Relaxed crystal structures

Sr2MnReO6 (P21/c), relaxed in r2SCAN+rVV10:
{"group": "P2_1/n", "cell": {"a": 5.615, "b": 5.598, "c": 7.873, "beta": 90.26}, "sites": [["Sr", "4e", 0.5009, 0.5188, 0.2492], ["Mn", "2c", 0, 0.5, 0], ["Re", "2b", 0.5, 0, 0], ["O", "4e", 0.2388, 0.2089, -0.0253], ["O", "4e", 0.2841, 0.729, -0.0268], ["O", "4e", 0.4497, -0.0058, 0.2436]]}

Sr2MnRuO6 (I4/m), relaxed in HSE06:
{"group": "I4/m", "cell": {"a": 5.353, "c": 8.321}, "sites": [["Sr", "4d", 0, 0.5, 0.25], ["Mn", "2a", 0, 0, 0], ["Ru", "2b", 0, 0, 0.5], ["O", "4e", 0, 0, 0.2677], ["O", "8h", 0.2069, 0.2882, 0]]}

Sr3MnCrN4 (C2), relaxed in r2SCAN+rVV10:
{"group": "C2", "cell": {"a": 11.167, "b": 8.686, "c": 5.676, "beta": 93.28}, "sites": [["Sr", "4c", 0.1244, 0.125, 0.308], ["Sr", "4c", 0.1156, 0.8564, 0.7997], ["Sr", "2a", 0, 0.3845, 0], ["Sr", "2b", 0, 0.5878, 0.5], ["Mn", "4c", 0.2059, 0.3639, 0.6735], ["Cr", "4c", 0.2922, 0.1127, 0.8352], ["N", "4c", 0.125, 0.1617, 0.7819], ["N", "4c", 0.3765, 0.2967, 0.7311], ["N", "4c", 0.1722, 0.4379, 0.335], ["N", "4c", 0.1702, 0.568, 0.861]]}

Sr3Mn2N4 (C2), relaxed in r2SCAN+rVV10:
{"group": "C2", "cell": {"a": 11.04, "b": 8.838, "c": 5.626, "beta": 93.91}, "sites": [["Sr", "4c", 0.1221, 0.125, 0.3056], ["Sr", "4c", 0.1222, 0.8558, 0.805], ["Sr", "2a", 0, 0.3881, 0], ["Sr", "2b", 0, 0.5916, 0.5], ["Mn", "4c", 0.2058, 0.3678, 0.6691], ["Mn", "4c", 0.2908, 0.1164, 0.829], ["N", "4c", 0.1255, 0.1652, 0.773], ["N", "4c", 0.3753, 0.3007, 0.7274], ["N", "4c", 0.1708, 0.436, 0.3338], ["N", "4c", 0.1719, 0.5587, 0.8605]]}

Sr2MnOsO6 (I4/m), relaxed in r2SCAN+rVV10:
{"group": "I4/m", "cell": {"a": 5.357, "c": 8.345}, "sites": [["Sr", "4d", 0, 0.5, 0.25], ["Mn", "2a", 0, 0, 0], ["Os", "2b", 0, 0, 0.5], ["O", "4e", 0, 0, 0.2642], ["O", "8h", 0.202, 0.2906, 0]]}

Sr2MnOsO6 (P4/mnc), relaxed in r2SCAN+rVV10:
{"group": "P4/mnc", "cell": {"a": 5.358, "c": 8.359}, "sites": [["Sr", "4d", 0, 0.5, 0.25], ["Mn", "2a", 0, 0, 0], ["Os", "2b", 0, 0, 0.5], ["O", "4e", 0, 0, 0.2645], ["O", "8h", 0.204, 0.289, 0]]}

SrMn2As2 (P-3m1), relaxed in r2SCAN+rVV10:
{"group": "P-3m1", "cell": {"a": 4.271, "c": 7.241}, "sites": [["Sr", "1a", 0, 0, 0], ["Mn", "2d", "1/3", "2/3", 0.6168], ["As", "2d", "1/3", "2/3", 0.2704]]}

Sr3Mn5As4Se2 (Cm), relaxed in r2SCAN+rVV10:
{"group": "Cm", "cell": {"a": 7.43, "b": 12.873, "c": 7.176, "beta": 90.06}, "sites": [["Sr", "2a", 0.667, 0, 0], ["Sr", "4b", 0.1504, 0.1653, 0.0017], ["Mn", "4b", -0.0069, 0.3277, 0.6297], ["Mn", "2a", 0.3269, 0, 0.3943], ["Mn", "4b", 0.8204, 0.1673, 0.4001], ["Se", "2a", -0.0078, 0, 0.2748], ["As", "4b", -0.0115, 0.334, 0.2785], ["Se", "2a", 0.3361, 0, 0.7436], ["As", "4b", 0.8167, 0.1719, 0.7439]]}

Sr4Mn7As6Se2 (Cm), relaxed in r2SCAN+rVV10:
{"group": "Cm", "cell": {"a": 14.758, "b": 8.544, "c": 7.224, "beta": 90.16}, "sites": [["Sr", "2a", 0.836, 0, 0], ["Sr", "2a", 0.3353, 0, 0.0087], ["Sr", "4b", 0.0817, 0.2506, -0.0003], ["Mn", "2a", 0.4937, 0, 0.6335], ["Mn", "4b", 0.2542, 0.2551, 0.6274], ["Mn", "2a", 0.1676, 0, 0.3921], ["Mn", "2a", 0.6669, 0, 0.3879], ["Mn", "4b", 0.4186, 0.2487, 0.3996], ["Se", "2a", 0.0023, 0, 0.2713], ["As", "2a", 0.5006, 0, 0.2789], ["As", "4b", 0.2504, 0.25, 0.2793], ["Se", "2a", 0.17, 0, 0.7401], ["As", "2a", 0.6666, 0, 0.7386], ["As", "4b", 0.4157, 0.2487, 0.742]]}
